Relaxed structures: Fm-3m CaF2(111) on P63/mmc Al5C3N(0001)

3 cells of CaF2(111) on 4 of Al5C3N(0001), with [11-2] along [11-20]; the film is strained by +0.0% and +0.0% in the plane and +0.1% along its normal. The learned potential PET-MAD placed the film on the substrate, for up to three pairs of terminations. DFT then relaxed up to 6 Å on each side of the interface, with the rest of the substrate held and the rest of the film rigid, and the same atoms of each slab alone.

The interface (40 Al, 24 C, 18 Ca, 36 F and 8 N atoms), relaxed in r2SCAN+rVV10:
126
Lattice="6.6445 0 0 -3.3223 5.7543 0 0 0 51.84" pbc="T T F"
N -1.659 2.874 6.688
N 1.663 2.874 6.688
N -3.32 5.751 6.688
N 0.002 5.751 6.688
Al 1.663 0.956 6.827
Al 4.985 0.956 6.827
Al 0.001 3.833 6.827
Al 3.324 3.833 6.827
Al 1.662 2.873 8.718
Al 4.985 2.873 8.718
Al 0.001 5.75 8.718
Al 3.324 5.75 8.718
C 1.663 0.955 9.038
C 4.985 0.955 9.038
C 0.002 3.832 9.038
C 3.324 3.832 9.038
Al 1.661 0.959 10.95
Al 4.984 0.959 10.95
Al 0 3.836 10.95
Al 3.322 3.836 10.95
C 0 0 11.94
C 3.322 0 11.94
C -1.661 2.877 11.94
C 1.661 2.877 11.94
Al 0 1.918 12.931
Al 3.322 1.918 12.931
Al -1.661 4.795 12.931
Al 1.661 4.795 12.931
C 0 1.918 14.847
C 3.322 1.918 14.847
C -1.661 4.795 14.847
C 1.661 4.795 14.847
Al 0 0 15.139
Al 3.322 0 15.139
Al -1.661 2.877 15.139
Al 1.661 2.877 15.139
N 0 0 17.129
N 3.322 0 17.129
Al 0 1.918 17.129
Al 3.322 1.918 17.129
N -1.661 2.877 17.129
N 1.661 2.877 17.129
Al -1.661 4.795 17.129
Al 1.661 4.795 17.129
Al 0 0 19.119
Al 3.322 0 19.119
Al -1.661 2.877 19.119
Al 1.661 2.877 19.119
C 0 1.918 19.411
C 3.322 1.918 19.411
C -1.661 4.795 19.411
C 1.661 4.795 19.411
Al 0.005 1.916 21.332
Al 3.318 1.919 21.321
Al -1.664 4.797 21.324
Al 1.641 4.795 21.337
C 0.004 0.009 22.327
C 1.646 2.87 22.328
C 4.968 2.883 22.309
C -0.003 5.747 22.322
Al 1.707 0.948 23.316
Al 4.962 0.992 23.32
Al 3.308 3.833 23.293
Al -0.061 3.822 23.361
C 4.984 0.985 25.243
C 3.255 3.868 25.209
Al 0.005 0.031 25.337
C 1.714 0.941 25.268
C -0.063 3.801 25.314
Al 1.621 2.871 25.41
Al 0.058 5.715 25.557
Al 4.876 2.888 25.665
F 4.504 2.992 27.526
F 0.632 5.526 27.858
F 0.725 1.669 28.15
Ca 2.919 1.61 28.633
Ca -0.287 3.572 28.627
Ca 2.855 5.618 28.658
F 2.016 3.631 29.343
F -1.605 5.315 29.383
F 5.077 1.625 29.554
F 2.85 1.602 30.963
F -0.32 3.556 30.962
F 2.915 5.482 31.018
Ca 5.138 1.631 31.798
Ca 1.831 3.548 31.768
Ca -1.517 5.452 31.753
F 4.037 3.534 32.542
F 0.704 1.633 32.572
F 0.694 5.471 32.558
F 5.127 1.628 34.12
F 1.805 3.546 34.12
F -1.518 5.464 34.12
Ca 0.697 1.628 34.903
Ca 4.019 3.546 34.903
Ca 0.697 5.464 34.903
F 2.912 1.628 35.687
F -0.41 3.546 35.687
F 2.912 5.464 35.687
F 0.697 1.628 37.255
F 4.019 3.546 37.255
F 0.697 5.464 37.255
Ca 2.912 1.628 38.039
Ca -0.41 3.546 38.039
Ca 2.912 5.464 38.039
F 5.127 1.628 38.822
F 1.805 3.546 38.822
F -1.518 5.464 38.822
F 2.912 1.626 40.394
F -0.41 3.545 40.394
F 2.912 5.463 40.394
Ca 5.123 1.627 41.183
Ca 1.801 3.546 41.183
Ca -1.521 5.464 41.183
F 0.697 1.625 41.968
F 4.019 3.543 41.968
F 0.697 5.462 41.968
F 5.132 1.626 43.51
F 1.81 3.544 43.51
F -1.513 5.462 43.51
Ca 0.7 1.624 44.301
Ca 4.022 3.542 44.301
Ca 0.7 5.46 44.301
F 2.916 1.625 45.112
F -0.407 3.543 45.112
F 2.916 5.462 45.112

The strained slab of Fm-3m CaF2(111) alone (18 Ca and 36 F atoms), relaxed in r2SCAN+rVV10:
54
Lattice="6.6445 0 0 -3.3223 5.7543 0 0 0 30.72" pbc="T T F"
F 0.621 1.644 6.745
F 3.943 3.562 6.745
F 0.621 5.48 6.743
Ca 2.835 1.644 7.541
Ca -0.486 3.562 7.541
Ca 2.835 5.48 7.541
F 5.051 1.644 8.329
F 1.728 3.562 8.329
F -1.594 5.48 8.329
F 2.835 1.644 9.87
F -0.488 3.562 9.871
F 2.835 5.48 9.871
Ca 5.05 1.644 10.66
Ca 1.727 3.562 10.66
Ca -1.595 5.48 10.66
F 0.62 1.644 11.441
F 3.942 3.562 11.441
F 0.62 5.48 11.441
F 5.048 1.643 13.007
F 1.726 3.562 13.007
F -1.596 5.48 13.007
Ca 0.619 1.643 13.791
Ca 3.941 3.562 13.791
Ca 0.619 5.48 13.791
F 2.834 1.643 14.575
F -0.489 3.562 14.575
F 2.834 5.48 14.575
F 0.619 1.643 16.143
F 3.941 3.562 16.143
F 0.619 5.48 16.143
Ca 2.834 1.643 16.926
Ca -0.489 3.562 16.926
Ca 2.834 5.48 16.926
F 5.048 1.643 17.71
F 1.726 3.562 17.71
F -1.596 5.48 17.71
F 2.834 1.642 19.282
F -0.488 3.56 19.282
F 2.834 5.478 19.282
Ca 5.045 1.643 20.071
Ca 1.723 3.561 20.071
Ca -1.6 5.479 20.071
F 0.618 1.641 20.856
F 3.94 3.559 20.856
F 0.618 5.477 20.856
F 5.053 1.641 22.398
F 1.731 3.559 22.398
F -1.591 5.478 22.398
Ca 0.621 1.639 23.189
Ca 3.944 3.557 23.189
Ca 0.621 5.475 23.189
F 2.837 1.641 23.999
F -0.485 3.559 23.999
F 2.837 5.477 23.999

The interface (40 Al, 24 C, 18 Ca, 36 F and 8 N atoms), relaxed in r2SCAN+rVV10:
126
Lattice="6.6445 0 0 -3.3223 5.7543 0 0 0 51.84" pbc="T T F"
Al 1.66 2.876 6.56
Al 4.983 2.876 6.56
Al -0.001 5.753 6.56
Al 3.322 5.753 6.56
C 0 1.917 6.803
C 3.322 1.917 6.803
C -1.662 4.794 6.803
C 1.661 4.794 6.803
Al 0.003 1.916 8.745
Al 3.326 1.916 8.745
Al -1.658 4.793 8.745
Al 1.665 4.793 8.745
C -1.66 2.875 9.752
C 1.662 2.875 9.752
C -3.322 5.753 9.752
C 0.001 5.753 9.752
Al 1.661 0.958 10.737
Al 4.984 0.958 10.737
Al 0 3.835 10.737
Al 3.323 3.835 10.737
C 1.661 0.959 12.65
C 4.983 0.959 12.65
C 0 3.836 12.65
C 3.322 3.836 12.65
Al 0 0 12.942
Al 3.322 0 12.942
Al -1.661 2.877 12.942
Al 1.661 2.877 12.942
N 0 0 14.933
N 3.322 0 14.933
Al 1.661 0.959 14.933
Al 4.983 0.959 14.933
N -1.661 2.877 14.933
N 1.661 2.877 14.933
Al 0 3.836 14.933
Al 3.322 3.836 14.933
Al 0 0 16.923
Al 3.322 0 16.923
Al -1.661 2.877 16.923
Al 1.661 2.877 16.923
C 1.661 0.959 17.215
C 4.983 0.959 17.215
C 0 3.836 17.215
C 3.322 3.836 17.215
Al 1.661 0.959 19.131
Al 4.983 0.959 19.131
Al 0 3.836 19.131
Al 3.322 3.836 19.131
C 0 0 20.122
C 3.322 0 20.122
C -1.661 2.877 20.122
C 1.661 2.877 20.122
Al 0.006 1.907 21.128
Al 3.313 1.913 21.13
Al -1.657 4.809 21.13
Al 1.659 4.79 21.081
C 1.656 4.779 22.961
C 0.001 1.895 23.055
C 3.313 1.914 23.058
C -1.652 4.813 23.058
Al -1.66 2.883 23.326
Al 1.651 2.916 23.37
Al 0.058 5.73 23.374
Al 3.27 5.705 23.371
Al -0.012 1.89 25.163
Al 3.322 1.923 25.18
Al -1.649 4.807 25.182
N 3.338 0.009 25.433
N 1.644 2.847 25.413
N -1.657 2.887 25.35
N 3.314 5.726 25.41
Al 1.656 4.764 25.657
F 1.643 4.67 27.526
F 1.557 0.632 28.052
F 4.861 2.539 28.15
Ca 3.737 0.668 28.635
Ca 0.414 2.481 28.672
Ca 3.82 4.487 28.662
F 2.559 2.701 29.418
F -0.502 4.463 29.415
F 5.941 0.536 29.469
F 3.732 0.679 30.973
F 0.424 2.511 30.998
F 3.831 4.462 30.983
Ca 5.978 0.624 31.778
Ca 2.659 2.558 31.767
Ca -0.646 4.468 31.769
F 1.558 4.469 32.537
F 1.555 0.627 32.564
F 4.875 2.545 32.565
F 5.984 0.623 34.119
F 2.662 2.541 34.119
F -0.66 4.459 34.119
Ca 1.555 0.623 34.903
Ca 4.877 2.541 34.903
Ca 1.555 4.459 34.903
F 3.769 0.623 35.687
F 0.447 2.541 35.687
F 3.769 4.459 35.687
F 1.555 0.623 37.254
F 4.877 2.541 37.254
F 1.555 4.459 37.254
Ca 3.769 0.623 38.038
Ca 0.447 2.541 38.038
Ca 3.769 4.459 38.038
F 5.984 0.623 38.822
F 2.662 2.541 38.822
F -0.66 4.459 38.822
F 3.77 0.621 40.394
F 0.447 2.539 40.394
F 3.77 4.458 40.394
Ca 5.981 0.622 41.183
Ca 2.658 2.54 41.183
Ca -0.664 4.458 41.183
F 1.554 0.62 41.967
F 4.876 2.538 41.967
F 1.554 4.457 41.967
F 5.989 0.621 43.51
F 2.667 2.539 43.51
F -0.655 4.457 43.51
Ca 1.557 0.619 44.301
Ca 4.879 2.537 44.301
Ca 1.557 4.455 44.301
F 3.773 0.62 45.111
F 0.451 2.538 45.111
F 3.773 4.456 45.111
